Relaxed point defects in FeCo3B4 (Pm)

Each is one defect in a periodic cell, named by the atoms that it adds and removes. Nearby atoms may have rearranged, and its site needn't be the most stable one. Unless it was free, the lattice is the bulk crystal's, which may come from another functional.

Cd in place of one Fe atom (B48CdCo36Fe11, net moment 9.5 μB), relaxed in r2SCAN:
96
Lattice="-7.7928 0 -5.1542 7.8948 0 -5.2442 -0.051 -9.0355 5.1992" pbc="T T T"
B 0.047 -1.569 -8.757
Co 1.053 -3.03 -7.82
Co -0.92 -4.524 -7.053
Co 2.993 -1.498 -7.095
Co -0.923 -1.533 -6.993
B 1.075 -4.515 -6.333
B -2.851 -1.516 -6.295
B 1.075 -1.516 -6.318
B 2.025 -3.013 -5.973
B -1.907 -3.026 -5.94
Fe 0.07 -6.01 -5.195
Fe -3.858 -3.012 -5.177
Fe 0.069 -3.033 -5.197
Fe 3.987 -3.009 -5.229
Co 1.986 -7.553 -4.467
Co 2.011 -4.518 -4.461
Co 1.998 -1.514 -4.459
Co 5.906 -1.483 -4.468
Co -1.938 -7.55 -4.423
Co -1.928 -4.517 -4.435
Co -5.858 -1.479 -4.423
Co -1.912 -1.515 -4.437
B -3.902 -4.513 -3.665
B 0.01 -4.522 -3.693
B 3.941 -4.519 -3.71
B -3.907 -1.504 -3.676
B 0.027 -1.51 -3.698
B 3.94 -1.506 -3.718
B -0.004 -7.463 -3.557
B 2.956 -6.018 -3.359
B 2.967 -3.022 -3.37
B 6.859 -3.028 -3.378
B -4.877 -6.011 -3.326
B -0.985 -6.005 -3.333
B -4.888 -3.015 -3.315
B -0.964 -3.018 -3.343
B -1.016 -9.034 -3.168
Co -2.938 -9.034 -2.566
Co 0.969 -9.034 -2.604
Co -2.927 -6.015 -2.596
Co 1.002 -6.003 -2.62
Co 4.906 -6.024 -2.65
Co -2.937 -3.009 -2.605
Co 1 -3.033 -2.638
Co 4.917 -3.018 -2.641
Co -4.856 -7.496 -1.853
Co 2.942 -7.535 -1.896
Co -0.971 -4.508 -1.854
Co 2.961 -4.521 -1.875
Co -0.973 -1.524 -1.891
Co 2.988 -1.536 -1.898
Co -0.974 -7.5 -1.794
Co -4.883 -4.512 -1.831
B 4.913 -7.506 -1.175
B -6.742 -7.445 -1.179
B 4.945 -4.525 -1.159
B 1.101 -1.588 -1.224
B -2.902 -7.517 -1.095
B 1.024 -7.517 -1.119
B -2.899 -4.508 -1.114
B 1.024 -4.518 -1.134
B -2.931 -1.526 -1.129
B 5.697 -9.034 -0.878
B -5.722 -9.034 -0.829
B 1.957 -9.034 -0.758
B 1.974 -6.019 -0.774
B 5.893 -6.029 -0.787
B 1.98 -3.038 -0.766
B -1.946 -9.034 -0.733
B -5.864 -5.995 -0.721
B -1.957 -6.007 -0.741
B -1.951 -3.004 -0.742
Fe -3.893 -9.034 0.015
Fe 0.018 -9.034 0.005
Fe 3.893 -9.034 -0.016
Fe -3.909 -6.02 0.022
Fe 0.018 -6 0.003
Fe 3.936 -6.023 -0.029
Fe 0.019 -3.023 0.004
Co 1.948 -7.518 0.74
Co 1.96 -4.515 0.738
Co -1.963 -7.517 0.762
Co -1.979 -4.516 0.764
B -3.958 -7.529 1.523
B -0.024 -7.522 1.501
B 3.889 -7.526 1.481
B -0.041 -4.51 1.507
B 2.912 -9.034 1.84
B -4.957 -9.034 1.875
B -1.004 -9.034 1.853
B -1.015 -6.015 1.856
Co -2.996 -9.034 2.543
Co 0.971 -9.034 2.581
Co 0.949 -6 2.561
Co -1.025 -7.508 3.308
Cd -0.104 -9.034 5.136

Cd in place of one Co atom (B48CdCo35Fe12, net moment 11 μB), relaxed in r2SCAN:
96
Lattice="-7.7928 0 -5.1542 7.8948 0 -5.2442 -0.051 -9.0355 5.1992" pbc="T T T"
B 0.063 -1.49 -8.893
B -0.947 -0.018 -8.519
Co 1.044 -2.994 -7.834
Co 1.031 -0.015 -7.776
Co -0.915 -4.503 -7.07
Co -0.927 -1.506 -7.051
Co 3.012 -1.536 -7.053
B 1.046 -4.5 -6.355
B -2.851 -1.51 -6.313
B 1.069 -1.517 -6.327
B -5.844 -0.063 -6.071
B 2.007 -3.024 -5.966
B 2.024 -0.008 -5.96
B 5.932 -0.007 -5.989
B -1.901 -3.008 -5.949
B -1.912 -0.003 -5.941
Fe 0.023 -6.048 -5.229
Fe -3.86 -2.998 -5.174
Fe 0.064 -3.026 -5.203
Fe 3.983 -3.026 -5.219
Fe -3.863 0 -5.17
Fe 0.069 -0.01 -5.209
Fe 3.982 -0.014 -5.222
Co 1.995 -4.561 -4.47
Co 2.001 -1.521 -4.468
Co 5.917 -1.51 -4.476
Co -1.976 -7.53 -4.45
Cd 1.951 -7.53 -4.399
Co -1.927 -4.514 -4.431
Co -5.849 -1.463 -4.425
Co -1.918 -1.519 -4.44
B -3.908 -4.513 -3.666
B 0.012 -4.534 -3.694
B 3.953 -4.49 -3.711
B -3.89 -1.533 -3.666
B 0.016 -1.527 -3.706
B 3.936 -1.511 -3.711
B -0.18 -7.53 -3.606
B 2.953 -3.018 -3.367
B 6.879 -2.999 -3.38
B -0.961 -0.017 -3.361
B 2.957 -0.01 -3.374
B -4.887 -6.014 -3.329
B -0.998 -6.006 -3.319
B -4.891 -3.006 -3.322
B -0.965 -3.025 -3.335
B 3.056 -5.935 -3.234
B -4.787 -0.089 -3.189
Co 0.984 -0.025 -2.689
Co -2.947 -9.029 -2.585
Co -2.947 -6.03 -2.585
Co 0.98 -6.008 -2.576
Co 4.955 -5.987 -2.62
Co -2.927 -3.02 -2.597
Co 0.993 -3.03 -2.635
Co 4.916 -3.004 -2.642
Co -2.889 -0.037 -2.575
Co 2.99 -7.53 -1.87
Co -0.978 -4.518 -1.852
Co 2.961 -4.488 -1.854
Co -0.966 -1.521 -1.871
Co 2.956 -1.529 -1.884
Co -4.915 -7.53 -1.837
Co -0.993 -7.53 -1.792
Co -4.888 -4.495 -1.839
B -6.897 -7.53 -1.269
B 4.948 -7.53 -1.162
B 0.995 -1.523 -1.156
B -2.93 -7.53 -1.094
B 1.029 -7.53 -1.127
B -2.902 -4.514 -1.114
B 1.018 -4.506 -1.128
B 4.952 -4.5 -1.143
B -2.892 -1.524 -1.098
B -5.895 -5.961 -0.871
B 1.973 -6.015 -0.761
B 5.881 -6.017 -0.79
B -1.952 -3.015 -0.75
B 1.956 -3 -0.766
B -1.963 -6.021 -0.742
Fe 7.816 -9.011 -0.074
Fe -3.914 -6.024 0.029
Fe 0.018 -6.014 -0.01
Fe 3.931 -6.01 -0.022
Fe 0.013 -2.998 -0.003
Co 1.951 -7.53 0.728
Co 1.95 -4.502 0.731
Co -1.962 -7.53 0.756
Co -1.969 -4.504 0.759
B -0.025 -7.53 1.485
B 3.875 -7.53 1.478
B -0.035 -4.496 1.493
B -3.781 -7.53 1.628
B -1.012 -6.006 1.838
Co 0.933 -5.999 2.511
Co -1.035 -7.53 3.295

Cd in place of one B atom (B47CdCo36Fe12, net moment 14.6 μB), relaxed in r2SCAN:
96
Lattice="-7.7928 0 -5.1542 7.8948 0 -5.2442 -0.051 -9.0355 5.1992" pbc="T T T"
Fe 0.135 0 -10.358
B 0.026 -1.517 -8.893
B -1.01 0 -8.561
Cd 2.745 0 -8.489
Co 1.029 -2.971 -7.812
Co -2.894 0 -7.82
Co 0.693 0 -7.588
Co -0.914 -4.505 -7.06
Co -0.978 -1.56 -7.04
Co 3.039 -1.705 -6.892
B 1.051 -4.505 -6.362
B -2.862 -1.522 -6.332
B 1.054 -1.532 -6.281
B -1.9 -3.029 -5.951
B -1.889 0 -5.979
B 2.061 0 -5.981
B 5.972 0 -5.992
B 1.99 -3.049 -5.904
B -5.83 0 -5.898
Fe -3.804 0 -5.274
Fe 0.021 -5.983 -5.227
Fe -3.838 -3.052 -5.199
Fe 4.002 -3.064 -5.176
Fe 0.066 -3.034 -5.187
Fe 0.057 0 -5.199
Fe 3.997 0 -5.241
Co 1.921 -7.277 -4.626
Co -5.922 -1.759 -4.581
Co 1.988 -4.581 -4.468
Co -1.902 -1.518 -4.466
Co 5.905 -1.522 -4.492
Co -1.938 -7.514 -4.447
Co -1.908 -4.519 -4.429
Co 2.004 -1.5 -4.447
B -0.025 -7.519 -3.694
B -3.907 -4.512 -3.655
B 0.017 -4.533 -3.682
B 3.937 -4.524 -3.7
B -3.747 -1.621 -3.694
B 0.025 -1.513 -3.691
B 3.932 -1.518 -3.706
B 2.949 -3.032 -3.357
B 6.86 -3.015 -3.382
B 2.957 0 -3.367
B -4.894 -6.004 -3.312
B -0.983 -6.02 -3.337
B 2.985 -6.048 -3.341
B -4.858 -2.988 -3.296
B -0.949 -3.024 -3.339
B -0.931 0 -3.335
Co 4.961 -5.995 -2.65
Co 0.978 -6.065 -2.613
Co -2.948 -6.003 -2.593
Co -2.883 -3.04 -2.605
Co 0.998 -3.034 -2.65
Co 4.895 -3.033 -2.638
Co -2.785 0 -2.605
Co 1.003 0 -2.623
Co 2.951 -4.568 -1.883
Co -0.965 -4.53 -1.861
Co -0.935 -1.525 -1.857
Co 2.943 -1.504 -1.886
Co -4.901 -7.532 -1.841
Co -1.029 -7.475 -1.841
Co -4.893 -4.467 -1.838
Co 2.988 -7.331 -1.693
B -6.844 -7.526 -1.165
B 4.971 -7.526 -1.165
B 1 -4.531 -1.163
B 4.953 -4.521 -1.155
B 1 -1.51 -1.21
B -2.913 -7.513 -1.133
B 1.003 -7.504 -1.082
B -2.89 -4.515 -1.11
B -2.873 -1.51 -1.121
B 1.992 -3.063 -0.874
B -5.852 -5.973 -0.829
B -1.951 -6.007 -0.752
B 5.882 -6.014 -0.802
B -1.962 -3.021 -0.757
B 1.939 -5.987 -0.705
Fe -3.889 -5.983 0
Fe 0.015 -6.001 0.012
Fe 3.951 -5.972 0.024
Fe -0.03 -3.053 -0.028
Co -1.953 -7.517 0.733
Co 1.937 -4.454 0.731
Co 1.953 -7.535 0.752
Co -1.959 -4.517 0.771
B -0.026 -7.523 1.508
B 3.881 -7.518 1.494
B -3.798 -7.415 1.505
B -0.034 -4.503 1.517
B -1 -6.011 1.861
Co 0.947 -6.001 2.55
Co -0.986 -7.51 3.342
